Relaxed structures from a DFT study of interstitial Ag at the extrinsic stacking fault on (111) in Ge (Fd-3m)

They can include metastable forms, forms that only their symmetry keeps from distorting, and reference structures, such as a clean host or a free molecule. Many lattices were held, and may come from another functional. Learned potentials proposed many of the starting structures, and made any amorphous part.

The perfect crystal (Ge), relaxed in r2SCAN with the lattice free:
{"group": "Fd-3m", "origin": 2, "cell": {"a": 5.68}, "sites": [["Ge", "8b", 0.125, 0.125, 0.625]]}

A periodic cell with the fault and no guest (Ge), relaxed in r2SCAN:
{"group": "P-3m1", "cell": {"a": 4.016, "c": 22.998}, "sites": [["Ge", "2c", 0, 0, 0.1603], ["Ge", "2c", 0, 0, 0.2673], ["Ge", "2c", 0, 0, 0.4466], ["Ge", "2d", "1/3", "2/3", 0.3031], ["Ge", "2d", "1/3", "2/3", 0.4109], ["Ge", "2d", "1/3", "2/3", 0.8752], ["Ge", "2d", "1/3", "2/3", 0.9822]]}

A periodic cell with the fault and a point defect at one site (1 Ag and 168 Ge atoms, charge +1), relaxed in r2SCAN:
169
Lattice="12.0491 -6.9566 0 0 13.9131 0 0 0 22.9983" pbc="T T T"
Ge 6.03 -3.474 2.427
Ge 10.045 -3.473 2.434
Ge 0.005 0.003 2.434
Ge 4.022 0.003 2.434
Ge 8.038 0.004 2.433
Ge 2.014 3.483 2.438
Ge 6.032 3.483 2.434
Ge 10.047 3.483 2.427
Ge 0.004 6.962 2.434
Ge 4.024 6.962 2.434
Ge 8.038 6.961 2.433
Ge 2.014 10.439 2.433
Ge 8.036 -4.632 3.244
Ge 2.014 -1.156 3.247
Ge 6.031 -1.157 3.244
Ge 10.046 -1.154 3.247
Ge 0.003 2.322 3.246
Ge 4.025 2.322 3.247
Ge 8.042 2.324 3.244
Ge 2.014 5.805 3.247
Ge 6.032 5.803 3.247
Ge 10.046 5.799 3.244
Ge 0.004 9.282 3.244
Ge 4.025 9.283 3.244
Ge 8.029 -4.632 5.7
Ge 2.013 -1.161 5.703
Ge 6.032 -1.164 5.7
Ge 10.042 -1.154 5.703
Ge 0.002 2.321 5.703
Ge 4.024 2.321 5.703
Ge 8.046 2.324 5.7
Ge 2.013 5.804 5.703
Ge 6.034 5.804 5.703
Ge 10.043 5.792 5.7
Ge -0.001 9.285 5.7
Ge 4.027 9.285 5.7
Ge 4.023 -2.312 6.53
Ge 8.04 -2.317 6.53
Ge 2.014 1.161 6.509
Ge 6.04 1.158 6.502
Ge 10.049 1.163 6.53
Ge 0.004 4.643 6.509
Ge 4.024 4.643 6.509
Ge 8.037 4.639 6.529
Ge 2.014 8.132 6.502
Ge 6.027 8.12 6.53
Ge 10.036 8.114 6.502
Ge 0.004 11.601 6.53
Ge 4.027 -2.309 9.009
Ge 8.04 -2.322 9.009
Ge 12.017 -2.291 8.984
Ge 2.014 1.118 8.985
Ge 6.125 1.109 8.975
Ge 10.054 1.164 9.009
Ge 8.037 4.635 9.009
Ge 4.061 4.663 8.984
Ge 6.024 8.121 9.009
Ge 9.953 8.066 8.974
Ge 2.015 8.23 8.975
Ge 0.001 11.603 9.009
Ge 11.941 -4.699 9.798
Ge 6.036 -1.179 9.85
Ge 4.135 2.256 9.799
Ge 8.063 2.329 9.849
Ge 12.037 2.34 9.85
Ge 10.039 5.777 9.849
Ge 2.015 5.933 9.799
Ge 4.039 9.297 9.85
Ge 8.014 9.285 9.85
Ge 10.026 -1.145 9.851
Ge 6.049 5.812 9.85
Ge 2.012 12.734 9.851
Ag 2.012 3.484 10.674
Ge 12.016 -4.656 12.333
Ge 8.033 -4.636 12.303
Ge 2.015 -1.162 12.302
Ge 6.038 -1.159 12.303
Ge 10.042 -1.151 12.302
Ge 4.064 2.3 12.333
Ge 8.048 2.32 12.303
Ge 2.016 5.848 12.334
Ge 6.038 5.805 12.302
Ge 10.041 5.797 12.303
Ge 0.006 9.288 12.303
Ge 4.025 9.288 12.303
Ge 6.031 -3.474 13.128
Ge 10.025 -3.463 13.134
Ge 4.024 -0.021 13.134
Ge 8.037 0.006 13.13
Ge 12.035 0.018 13.134
Ge 6.054 3.493 13.134
Ge 10.047 3.483 13.128
Ge 4.044 6.975 13.134
Ge 8.041 6.963 13.129
Ge 2.015 10.436 13.13
Ge 0.005 13.892 13.134
Ge 2.015 3.482 13.273
Ge 6.031 -3.474 15.608
Ge 10.039 -3.468 15.613
Ge 4.022 -0.006 15.613
Ge 8.037 0.005 15.609
Ge 12.047 0.008 15.613
Ge 6.039 3.488 15.613
Ge 10.047 3.483 15.608
Ge 4.032 6.965 15.613
Ge 8.041 6.962 15.609
Ge 2.015 10.437 15.609
Ge 0.007 13.908 15.613
Ge 2.015 3.482 15.736
Ge 8.037 -4.634 16.431
Ge 12.031 -4.648 16.447
Ge 2.015 -1.16 16.436
Ge 6.034 -1.157 16.432
Ge 10.044 -1.152 16.436
Ge 4.049 2.309 16.447
Ge 8.043 2.323 16.431
Ge 2.015 5.83 16.448
Ge 6.036 5.804 16.436
Ge 10.046 5.8 16.431
Ge 0.006 9.283 16.431
Ge 4.024 9.283 16.432
Ge 8.037 -4.634 18.888
Ge 12.048 -4.637 18.902
Ge 2.013 -1.157 18.891
Ge 6.031 -1.156 18.888
Ge 10.045 -1.154 18.891
Ge 4.029 2.319 18.902
Ge 8.039 2.323 18.888
Ge 2.013 5.809 18.903
Ge 6.031 5.802 18.891
Ge 10.045 5.8 18.888
Ge 0.005 9.281 18.888
Ge 4.022 9.281 18.889
Ge 10.04 -5.796 19.709
Ge 4.023 -2.314 19.703
Ge 8.039 -2.315 19.703
Ge 2.014 1.162 19.705
Ge 6.037 1.16 19.71
Ge 10.047 1.165 19.703
Ge 0.004 4.643 19.705
Ge 4.024 4.643 19.705
Ge 8.039 4.641 19.703
Ge 2.014 8.128 19.71
Ge 6.03 8.121 19.703
Ge 0.005 11.599 19.703
Ge 10.044 -5.794 22.164
Ge 4.022 -2.314 22.159
Ge 8.038 -2.314 22.159
Ge 2.014 1.164 22.162
Ge 6.032 1.163 22.165
Ge 10.047 1.164 22.159
Ge 0.005 4.642 22.163
Ge 4.022 4.642 22.163
Ge 8.038 4.642 22.159
Ge 2.014 8.123 22.165
Ge 6.03 8.12 22.159
Ge 0.005 11.599 22.159
Ge 6.031 -3.473 22.971
Ge 10.046 -3.473 22.975
Ge 0.006 0.004 22.975
Ge 4.023 0.004 22.976
Ge 8.04 0.004 22.976
Ge 2.014 3.483 22.978
Ge 6.032 3.483 22.976
Ge 10.047 3.483 22.971
Ge 0.006 6.962 22.976
Ge 4.023 6.962 22.976
Ge 8.037 6.961 22.975
Ge 2.014 10.442 22.976

A periodic cell with the fault and a point defect at one site (1 Ag and 168 Ge atoms, charge +1), relaxed in r2SCAN:
169
Lattice="12.0491 -6.9566 0 0 13.9131 0 0 0 22.9983" pbc="T T T"
Ag 0.004 2.313 0.805
Ge 4.028 -0.009 2.443
Ge 8.032 -0.001 2.444
Ge 6.036 3.476 2.445
Ge 10.045 3.466 2.444
Ge 8.031 6.947 2.443
Ge 0.005 6.959 2.443
Ge 4.027 6.956 2.444
Ge 2.014 10.422 2.444
Ge 6.023 10.432 2.444
Ge 10.006 -3.46 2.472
Ge 2.052 3.495 2.472
Ge 0.005 13.862 2.472
Ge 6.033 -1.166 3.267
Ge 10.046 -1.139 3.271
Ge 4.043 2.302 3.272
Ge 8.038 2.314 3.266
Ge 2.015 5.816 3.272
Ge 6.027 5.791 3.268
Ge 10.026 5.779 3.272
Ge 0.005 9.274 3.268
Ge 4.022 9.271 3.266
Ge 8.016 9.259 3.272
Ge 2.035 12.736 3.271
Ge 0.005 2.314 3.405
Ge 6.029 -1.164 5.724
Ge 10.04 -1.159 5.728
Ge 4.029 2.315 5.728
Ge 8.038 2.314 5.724
Ge 2.019 5.798 5.728
Ge 6.03 5.793 5.725
Ge 10.043 5.784 5.729
Ge 0.005 9.27 5.725
Ge 4.021 9.27 5.724
Ge 8.03 9.272 5.728
Ge 2.016 12.741 5.728
Ge 0.005 2.313 5.843
Ge 8.036 -2.322 6.547
Ge 6.035 1.153 6.549
Ge 10.046 1.159 6.549
Ge 4.024 4.634 6.547
Ge 8.035 4.63 6.549
Ge 2.015 8.115 6.549
Ge 6.026 8.11 6.549
Ge 0.006 11.587 6.547
Ge 4.026 11.587 6.548
Ge 2.038 1.141 6.564
Ge 0.006 4.66 6.564
Ge 10.022 8.097 6.564
Ge 4.025 -2.323 9.026
Ge 8.039 -2.322 9.025
Ge 2.021 1.152 9.04
Ge 6.033 1.155 9.027
Ge 10.047 1.158 9.027
Ge 0.006 4.641 9.04
Ge 4.023 4.634 9.025
Ge 8.037 4.633 9.027
Ge 2.014 8.114 9.027
Ge 6.029 8.112 9.027
Ge 10.041 8.108 9.04
Ge 0.006 11.591 9.026
Ge 6.031 -1.164 9.844
Ge 10.043 -1.16 9.847
Ge 0.005 2.314 9.843
Ge 4.027 2.317 9.847
Ge 8.038 2.314 9.844
Ge 2.018 5.796 9.847
Ge 6.029 5.793 9.844
Ge 10.045 5.787 9.847
Ge 0.006 9.272 9.844
Ge 4.022 9.271 9.844
Ge 8.033 9.273 9.847
Ge 2.015 12.744 9.847
Ge 8.039 -4.638 12.298
Ge 2.016 -1.165 12.298
Ge 6.032 -1.162 12.296
Ge 10.046 -1.161 12.298
Ge 0.008 2.316 12.296
Ge 4.027 2.318 12.298
Ge 8.041 2.317 12.296
Ge 2.019 5.796 12.298
Ge 6.033 5.795 12.296
Ge 10.049 5.792 12.298
Ge 0.008 9.273 12.296
Ge 4.024 9.273 12.295
Ge 6.03 -3.48 13.114
Ge 10.048 -3.481 13.112
Ge 0.007 -0.004 13.112
Ge 4.023 -0.002 13.11
Ge 8.038 -0.001 13.114
Ge 2.016 3.476 13.112
Ge 6.034 3.477 13.114
Ge 10.048 3.473 13.114
Ge 0.007 6.953 13.11
Ge 4.025 6.955 13.114
Ge 8.041 6.954 13.11
Ge 2.016 10.429 13.114
Ge 6.028 -3.479 15.591
Ge 10.046 -3.48 15.59
Ge 0.007 -0.004 15.59
Ge 4.021 -0.001 15.587
Ge 8.037 0 15.591
Ge 2.016 3.477 15.59
Ge 6.034 3.477 15.591
Ge 10.048 3.473 15.591
Ge 0.007 6.951 15.587
Ge 4.026 6.956 15.591
Ge 8.042 6.956 15.587
Ge 2.015 10.429 15.591
Ge 8.038 -4.639 16.406
Ge 2.016 -1.164 16.406
Ge 6.028 -1.159 16.404
Ge 10.046 -1.16 16.406
Ge 0.007 2.317 16.405
Ge 4.026 2.318 16.406
Ge 8.04 2.317 16.413
Ge 2.018 5.796 16.406
Ge 6.036 5.798 16.405
Ge 10.048 5.793 16.406
Ge 0.007 9.268 16.405
Ge 4.024 9.273 16.413
Ge 6.02 -1.156 18.859
Ge 10.044 -1.157 18.862
Ge 0.005 2.316 18.861
Ge 4.028 2.314 18.862
Ge 8.039 2.316 18.869
Ge 2.016 5.8 18.862
Ge 6.041 5.8 18.859
Ge 10.043 5.79 18.862
Ge 0.006 9.261 18.859
Ge 4.022 9.272 18.87
Ge 8.032 9.271 18.862
Ge 2.018 12.746 18.861
Ge 10.046 -5.8 19.664
Ge 4.023 -2.323 19.687
Ge 8.03 -2.317 19.658
Ge 2.015 1.156 19.664
Ge 6.032 1.158 19.687
Ge 10.046 1.157 19.688
Ge 0.006 4.637 19.664
Ge 4.031 4.64 19.658
Ge 8.039 4.634 19.688
Ge 2.016 8.114 19.688
Ge 6.029 8.114 19.688
Ge 0.006 11.582 19.659
Ge 7.941 -2.269 22.11
Ge 2.05 1.132 22.119
Ge 10.042 1.148 22.146
Ge 6.027 1.162 22.146
Ge 8.045 4.633 22.146
Ge 0.005 4.677 22.119
Ge 4.117 4.688 22.11
Ge 2.018 8.106 22.146
Ge 6.032 8.118 22.146
Ge 10.008 8.09 22.119
Ge 0.005 11.478 22.11
Ge 4.013 11.59 22.146
Ge 9.933 -3.416 22.929
Ge 2.127 3.539 22.928
Ge 0.005 13.776 22.928
Ge 4.041 -0.014 22.985
Ge 8.031 0.019 22.983
Ge 6.055 3.469 22.985
Ge 10.029 3.455 22.984
Ge 8.02 6.942 22.986
Ge 0.006 6.974 22.986
Ge 4.029 6.976 22.984
Ge 2.031 10.413 22.984
Ge 6.005 10.425 22.984

A periodic cell with the fault and a point defect at one site (1 Ag and 168 Ge atoms, charge +1), relaxed in r2SCAN:
169
Lattice="12.0491 -6.9566 0 0 13.9131 0 0 0 22.9983" pbc="T T T"
Ag 2.004 -1.157 0.808
Ge 6.032 -3.476 2.445
Ge 10.035 -3.468 2.445
Ge 8.04 0.009 2.445
Ge 2.009 3.492 2.444
Ge 6.03 3.488 2.446
Ge 10.034 3.481 2.444
Ge -0.001 6.955 2.446
Ge 4.017 6.955 2.445
Ge 8.026 6.965 2.445
Ge 12.01 -6.928 2.472
Ge 4.057 0.029 2.474
Ge 2.009 10.394 2.474
Ge 8.037 -4.634 3.269
Ge 6.047 -1.165 3.273
Ge 10.041 -1.153 3.267
Ge 0 2.35 3.272
Ge 4.018 2.35 3.273
Ge 8.031 2.323 3.269
Ge 12.029 2.313 3.273
Ge 2.009 5.807 3.269
Ge 6.025 5.803 3.267
Ge 10.021 5.792 3.273
Ge 4.038 9.268 3.273
Ge 2.01 -1.153 3.406
Ge 8.031 -4.632 5.726
Ge 12.043 -4.626 5.729
Ge 6.032 -1.152 5.73
Ge 10.04 -1.154 5.725
Ge 4.021 2.33 5.729
Ge 8.033 2.324 5.726
Ge 12.046 2.316 5.729
Ge 2.008 5.801 5.726
Ge 6.024 5.803 5.725
Ge 10.032 5.804 5.729
Ge 4.018 9.273 5.729
Ge 2.007 -1.154 5.844
Ge 10.039 -5.79 6.548
Ge 6.027 1.167 6.548
Ge -0.001 4.648 6.55
Ge 4.017 4.648 6.55
Ge 8.028 4.642 6.55
Ge 2.008 8.119 6.548
Ge 4.04 -2.327 6.565
Ge 8.037 -2.315 6.55
Ge 2.008 1.193 6.565
Ge 10.038 1.162 6.55
Ge 12.025 4.63 6.565
Ge 6.028 8.119 6.55
Ge 10.04 -5.792 9.026
Ge 4.022 -2.317 9.041
Ge 8.034 -2.315 9.028
Ge 2.007 1.172 9.041
Ge 6.024 1.165 9.026
Ge 10.039 1.163 9.028
Ge 0 4.645 9.028
Ge 4.016 4.645 9.028
Ge 8.03 4.642 9.028
Ge 12.042 4.639 9.041
Ge 2.008 8.121 9.027
Ge 6.026 8.12 9.028
Ge 8.032 -4.633 9.845
Ge 12.043 -4.629 9.848
Ge 2.007 -1.154 9.844
Ge 6.028 -1.153 9.848
Ge 10.04 -1.155 9.845
Ge 4.019 2.327 9.848
Ge 8.031 2.323 9.845
Ge 12.047 2.318 9.849
Ge 2.007 5.802 9.845
Ge 6.023 5.802 9.845
Ge 10.034 5.804 9.848
Ge 4.016 9.275 9.848
Ge 8.033 -4.632 12.297
Ge 12.047 -4.63 12.299
Ge 2.009 -1.153 12.297
Ge 6.027 -1.152 12.299
Ge 10.041 -1.154 12.296
Ge 4.019 2.326 12.299
Ge 8.033 2.325 12.297
Ge 2.009 5.803 12.297
Ge 6.025 5.803 12.297
Ge 10.039 5.805 12.299
Ge 0.001 9.279 12.299
Ge 4.016 9.279 12.299
Ge 12.048 -6.951 13.113
Ge 6.023 -3.472 13.111
Ge 10.038 -3.471 13.115
Ge 4.017 0.006 13.113
Ge 8.035 0.006 13.115
Ge 2.008 3.483 13.111
Ge 6.026 3.485 13.115
Ge 10.041 3.484 13.111
Ge -0.001 6.96 13.115
Ge 4.016 6.96 13.115
Ge 8.03 6.963 13.115
Ge 2.008 10.44 13.114
Ge 12.047 -6.951 15.591
Ge 6.021 -3.472 15.588
Ge 10.038 -3.472 15.593
Ge 4.017 0.006 15.591
Ge 8.035 0.006 15.592
Ge 2.007 3.481 15.588
Ge 6.027 3.485 15.592
Ge 10.043 3.485 15.588
Ge -0.001 6.959 15.592
Ge 4.016 6.959 15.592
Ge 8.029 6.963 15.592
Ge 2.008 10.438 15.592
Ge 8.028 -4.63 16.406
Ge 12.047 -4.631 16.407
Ge 2.009 -1.154 16.406
Ge 6.027 -1.153 16.407
Ge 10.041 -1.154 16.414
Ge 4.018 2.326 16.407
Ge 8.037 2.327 16.405
Ge 2.008 5.797 16.405
Ge 6.025 5.803 16.414
Ge 10.039 5.803 16.407
Ge 0 9.279 16.407
Ge 4.016 9.278 16.407
Ge 8.022 -4.627 18.86
Ge 12.047 -4.627 18.863
Ge 2.008 -1.155 18.862
Ge 6.03 -1.156 18.863
Ge 10.041 -1.155 18.871
Ge 4.018 2.329 18.862
Ge 8.043 2.33 18.86
Ge 12.045 2.319 18.863
Ge 2.007 5.79 18.86
Ge 6.024 5.802 18.87
Ge 10.034 5.801 18.863
Ge 4.02 9.276 18.863
Ge 10.033 -5.787 19.659
Ge 4.018 -2.314 19.666
Ge 8.034 -2.313 19.689
Ge 12.048 -2.313 19.689
Ge 2.008 1.166 19.665
Ge 6.033 1.169 19.66
Ge 10.041 1.163 19.689
Ge 4.018 4.643 19.688
Ge 8.031 4.644 19.688
Ge 2.008 8.112 19.659
Ge 6.024 8.119 19.689
Ge -0.001 11.599 19.665
Ge 9.943 -5.736 22.111
Ge 4.055 -2.336 22.121
Ge 8.03 -2.307 22.147
Ge 12.045 -2.32 22.147
Ge 2.007 1.208 22.121
Ge 6.118 1.22 22.111
Ge 10.047 1.164 22.147
Ge 4.021 4.637 22.146
Ge 8.036 4.649 22.147
Ge 12.011 4.621 22.12
Ge 2.007 8.01 22.111
Ge 6.016 8.121 22.147
Ge 11.934 -6.885 22.928
Ge 4.129 0.07 22.931
Ge 2.01 10.308 22.93
Ge 6.044 -3.483 22.987
Ge 10.034 -3.449 22.985
Ge 8.057 0 22.985
Ge 12.031 -0.013 22.985
Ge 2.009 3.505 22.986
Ge 6.033 3.508 22.985
Ge 10.024 3.474 22.986
Ge 4.033 6.944 22.985
Ge 8.008 6.956 22.984

A periodic cell with the fault and a point defect at one site (1 Ag and 168 Ge atoms, charge +1), relaxed in r2SCAN:
169
Lattice="12.0491 -6.9566 0 0 13.9131 0 0 0 22.9983" pbc="T T T"
Ag 4.012 2.325 0.801
Ge 10.033 -3.475 2.444
Ge 8.039 -0.003 2.443
Ge 12.042 0.005 2.445
Ge 10.047 3.482 2.444
Ge 4.016 6.965 2.443
Ge 8.037 6.961 2.444
Ge 12.041 6.953 2.443
Ge 2.006 10.428 2.444
Ge 6.024 10.428 2.445
Ge 4.015 -0.045 2.472
Ge 1.966 3.502 2.472
Ge 6.063 3.501 2.472
Ge 8.032 -4.637 3.266
Ge 12.027 -4.649 3.272
Ge 6.045 -1.171 3.271
Ge 10.044 -1.161 3.267
Ge 8.054 2.308 3.272
Ge 2.007 5.822 3.272
Ge 6.025 5.822 3.272
Ge 10.038 5.796 3.268
Ge -0.001 9.276 3.266
Ge 4.016 9.28 3.268
Ge 1.987 12.742 3.272
Ge 4.016 2.319 3.403
Ge 8.032 -4.637 5.723
Ge 12.04 -4.636 5.728
Ge 6.026 -1.167 5.728
Ge 10.039 -1.159 5.725
Ge 8.04 2.321 5.728
Ge 2.002 5.804 5.728
Ge 6.029 5.804 5.728
Ge 10.041 5.798 5.725
Ge -0.001 9.276 5.723
Ge 4.015 9.275 5.725
Ge 2.005 12.746 5.728
Ge 4.016 2.32 5.841
Ge 8.036 -2.321 6.549
Ge 12.047 -2.317 6.546
Ge 10.045 1.158 6.548
Ge 8.034 4.64 6.547
Ge 12.046 4.636 6.549
Ge 2.007 8.121 6.549
Ge 6.025 8.122 6.549
Ge 10.037 8.115 6.549
Ge 4.016 11.593 6.547
Ge 1.985 1.147 6.563
Ge 6.048 1.147 6.564
Ge 4.016 4.666 6.564
Ge 4.017 -2.319 9.025
Ge 8.035 -2.32 9.026
Ge 2.002 1.156 9.04
Ge 6.031 1.156 9.04
Ge 10.043 1.159 9.026
Ge 0 4.638 9.025
Ge 4.017 4.646 9.04
Ge 8.033 4.638 9.025
Ge 12.048 4.637 9.027
Ge 2.008 8.118 9.027
Ge 6.025 8.118 9.026
Ge 10.039 8.115 9.026
Ge 8.032 -4.638 9.844
Ge 12.044 -4.636 9.847
Ge 6.025 -1.165 9.847
Ge 10.041 -1.16 9.844
Ge 4.016 2.319 9.843
Ge 8.037 2.32 9.847
Ge 2.003 5.8 9.847
Ge 6.028 5.8 9.847
Ge 10.04 5.797 9.844
Ge -0.001 9.275 9.844
Ge 4.016 9.276 9.844
Ge 2.007 12.748 9.847
Ge 8.034 -4.637 12.295
Ge 12.048 -4.636 12.298
Ge 6.025 -1.162 12.298
Ge 10.042 -1.159 12.296
Ge 4.017 2.319 12.296
Ge 8.036 2.321 12.298
Ge 2.007 5.799 12.298
Ge 6.028 5.799 12.298
Ge 10.042 5.798 12.296
Ge 0.001 9.276 12.295
Ge 4.018 9.276 12.296
Ge 2.01 12.751 12.298
Ge 10.039 -3.477 13.114
Ge 0.001 0.001 13.11
Ge 4.017 -0.001 13.112
Ge 8.032 0.001 13.11
Ge 12.047 0.002 13.114
Ge 2.008 3.479 13.112
Ge 6.026 3.479 13.112
Ge 10.044 3.479 13.114
Ge 4.017 6.956 13.11
Ge 8.035 6.958 13.114
Ge 2.008 10.432 13.114
Ge 6.025 10.433 13.114
Ge 10.038 -3.477 15.591
Ge 0.002 0.001 15.587
Ge 4.016 -0.002 15.59
Ge 8.03 0.001 15.586
Ge 12.046 0.002 15.591
Ge 2.007 3.479 15.59
Ge 6.026 3.479 15.59
Ge 10.044 3.479 15.591
Ge 4.016 6.954 15.587
Ge 8.035 6.958 15.591
Ge 2.008 10.432 15.591
Ge 6.025 10.431 15.591
Ge 8.034 -4.637 16.413
Ge 12.048 -4.636 16.406
Ge 6.025 -1.162 16.406
Ge 10.037 -1.156 16.404
Ge 4.017 2.319 16.405
Ge 8.036 2.32 16.406
Ge 2.007 5.799 16.406
Ge 6.027 5.799 16.406
Ge 10.046 5.8 16.404
Ge 0.001 9.276 16.413
Ge 4.017 9.27 16.404
Ge 2.009 12.751 16.406
Ge 8.032 -4.638 18.869
Ge 12.043 -4.639 18.861
Ge 6.028 -1.164 18.862
Ge 10.029 -1.153 18.858
Ge 4.016 2.319 18.861
Ge 8.038 2.318 18.861
Ge 2.006 5.803 18.861
Ge 6.026 5.803 18.862
Ge 10.051 5.803 18.859
Ge -0.001 9.275 18.869
Ge 4.016 9.264 18.859
Ge 2.004 12.749 18.862
Ge 10.04 -5.796 19.687
Ge 8.032 -2.32 19.687
Ge 12.04 -2.313 19.658
Ge 2.007 1.159 19.664
Ge 6.026 1.159 19.664
Ge 10.042 1.161 19.687
Ge 4.016 4.64 19.664
Ge 8.041 4.643 19.658
Ge 2.006 8.117 19.687
Ge 6.026 8.117 19.687
Ge 0 11.593 19.687
Ge 4.016 11.585 19.658
Ge 10.043 -5.79 22.146
Ge 8.024 -2.319 22.146
Ge 11.95 -2.262 22.109
Ge 1.969 1.139 22.119
Ge 6.062 1.138 22.119
Ge 10.037 1.167 22.146
Ge 4.015 4.683 22.119
Ge 8.127 4.694 22.11
Ge 2.003 8.11 22.146
Ge 6.028 8.111 22.146
Ge 4.015 11.485 22.11
Ge 0.006 11.594 22.146
Ge 4.016 -0.13 22.929
Ge 1.891 3.547 22.928
Ge 6.138 3.545 22.928
Ge 10.015 -3.483 22.983
Ge 8.051 -0.01 22.985
Ge 12.041 0.025 22.984
Ge 10.065 3.474 22.984
Ge 12.03 6.947 22.986
Ge 4.016 6.979 22.986
Ge 8.04 6.982 22.984
Ge 1.99 10.417 22.983
Ge 6.04 10.418 22.984

A periodic cell with the fault and a point defect at one site (1 Ag and 168 Ge atoms, charge +1), relaxed in r2SCAN:
169
Lattice="12.0491 -6.9566 0 0 13.9131 0 0 0 22.9983" pbc="T T T"
Ge 8.131 -0.054 0.031
Ge 4.017 -0.044 0.023
Ge 1.971 3.502 0.023
Ge 6.062 3.501 0.023
Ge 11.955 6.902 0.031
Ge 4.018 7.069 0.031
Ge 6.026 -3.479 2.454
Ge 10.04 -3.48 2.454
Ge 4.016 -0.001 2.478
Ge 8.042 -0.005 2.483
Ge 2.007 3.479 2.478
Ge 6.026 3.479 2.477
Ge 10.042 3.477 2.453
Ge 0.001 6.958 2.454
Ge 4.017 6.966 2.483
Ge 8.033 6.958 2.453
Ge 12.041 6.952 2.483
Ge 2.007 10.434 2.453
Ge 8.033 -4.638 3.272
Ge 12.044 -4.637 3.28
Ge 6.027 -1.165 3.279
Ge 10.052 -1.165 3.283
Ge 4.017 2.319 3.281
Ge 8.039 2.32 3.279
Ge 2.005 5.802 3.28
Ge 6.029 5.802 3.28
Ge 10.031 5.791 3.282
Ge 0.001 9.276 3.272
Ge 4.017 9.288 3.283
Ge 2.007 12.748 3.28
Ge 8.033 -4.638 5.728
Ge 12.047 -4.639 5.735
Ge 6.026 -1.161 5.735
Ge 10.045 -1.163 5.737
Ge 4.016 2.318 5.736
Ge 8.034 2.317 5.735
Ge 2.008 5.799 5.735
Ge 6.024 5.799 5.736
Ge 10.036 5.794 5.736
Ge 0 9.275 5.728
Ge 4.016 9.28 5.737
Ge 2.006 12.752 5.735
Ge 8.035 -2.321 6.55
Ge 10.044 1.158 6.55
Ge 12.047 4.636 6.55
Ge 2.008 8.119 6.55
Ge 10.039 8.114 6.55
Ge 4.017 -2.316 6.554
Ge 2.007 1.159 6.55
Ge 6.026 1.159 6.551
Ge 0.003 4.637 6.554
Ge 4.017 4.639 6.551
Ge 8.03 4.636 6.554
Ge 6.025 8.119 6.55
Ge 4.016 -2.318 9.031
Ge 8.034 -2.32 9.027
Ge 2.007 1.159 9.028
Ge 6.025 1.159 9.029
Ge 10.043 1.159 9.027
Ge 0 4.638 9.031
Ge 4.016 4.639 9.029
Ge 8.032 4.638 9.031
Ge 12.047 4.637 9.027
Ge 2.007 8.118 9.027
Ge 6.024 8.118 9.027
Ge 10.039 8.115 9.027
Ge 8.032 -4.638 9.845
Ge 12.046 -4.639 9.843
Ge 6.026 -1.161 9.843
Ge 10.039 -1.16 9.845
Ge 4.015 2.318 9.845
Ge 8.034 2.317 9.843
Ge 12.048 2.319 9.846
Ge 2.007 5.8 9.843
Ge 6.023 5.799 9.843
Ge 10.04 5.797 9.845
Ge 4.015 9.275 9.845
Ge 2.004 12.752 9.843
Ge 8.033 -4.637 12.297
Ge 12.044 -4.639 12.294
Ge 6.029 -1.162 12.294
Ge 10.04 -1.158 12.297
Ge 4.016 2.319 12.298
Ge 8.038 2.318 12.294
Ge 2.007 5.803 12.294
Ge 6.025 5.803 12.294
Ge 10.041 5.798 12.297
Ge 0 9.276 12.297
Ge 4.016 9.275 12.297
Ge 2.004 12.751 12.294
Ge 10.038 -3.477 13.114
Ge -0.001 0 13.115
Ge 4.016 -0.008 13.101
Ge 8.032 0 13.116
Ge 12.046 0.001 13.114
Ge 2.001 3.482 13.101
Ge 6.03 3.482 13.101
Ge 10.042 3.48 13.114
Ge 4.016 6.957 13.116
Ge 8.034 6.958 13.114
Ge 2.007 10.433 13.114
Ge 6.024 10.433 13.114
Ge 10.036 -3.477 15.592
Ge 4.016 -0.027 15.578
Ge 8.034 -0.001 15.595
Ge 12.045 0.003 15.592
Ge 1.984 3.492 15.578
Ge 6.048 3.493 15.577
Ge 10.044 3.48 15.592
Ge 4.016 6.959 15.595
Ge 8.035 6.96 15.592
Ge 12.046 6.956 15.594
Ge 2.007 10.431 15.592
Ge 6.024 10.431 15.592
Ge 4.017 2.32 16.3
Ge 8.033 -4.637 16.417
Ge 12.041 -4.639 16.413
Ge 6.03 -1.165 16.413
Ge 10.042 -1.159 16.416
Ge 8.041 2.318 16.413
Ge 2.006 5.805 16.413
Ge 6.027 5.806 16.413
Ge 10.04 5.797 16.416
Ge 0 9.276 16.417
Ge 4.016 9.277 16.416
Ge 2.003 12.749 16.413
Ge 4.016 2.32 18.738
Ge 8.032 -4.637 18.875
Ge 12.027 -4.625 18.87
Ge 6.025 -1.183 18.87
Ge 10.038 -1.157 18.873
Ge 8.054 2.331 18.87
Ge 1.987 5.81 18.87
Ge 6.045 5.811 18.869
Ge 10.043 5.799 18.873
Ge -0.001 9.276 18.875
Ge 4.016 9.273 18.873
Ge 2.007 12.73 18.869
Ge 8.039 -2.322 19.697
Ge 12.042 -2.314 19.699
Ge 1.969 1.138 19.67
Ge 6.065 1.137 19.67
Ge 10.048 1.158 19.697
Ge 8.039 4.642 19.698
Ge 12.043 4.634 19.697
Ge 4.017 4.685 19.669
Ge 2.008 8.124 19.697
Ge 6.026 8.124 19.697
Ge 10.034 8.114 19.697
Ge 4.016 11.588 19.698
Ag 4.019 2.319 21.338
Ge 8.041 -2.342 22.156
Ge 12.031 -2.308 22.154
Ge 1.895 1.095 22.211
Ge 6.139 1.093 22.212
Ge 10.066 1.165 22.156
Ge 8.051 4.648 22.154
Ge 12.042 4.614 22.155
Ge 4.016 4.77 22.211
Ge 1.992 8.134 22.156
Ge 6.042 8.136 22.156
Ge 10.016 8.121 22.156
Ge 4.016 11.573 22.154
Ge 6.03 -3.471 22.994
Ge 10.045 -3.485 22.994
Ge 10.039 3.472 22.993
Ge 0.009 6.957 22.994
Ge 8.026 6.957 22.994
Ge 2.005 10.441 22.993
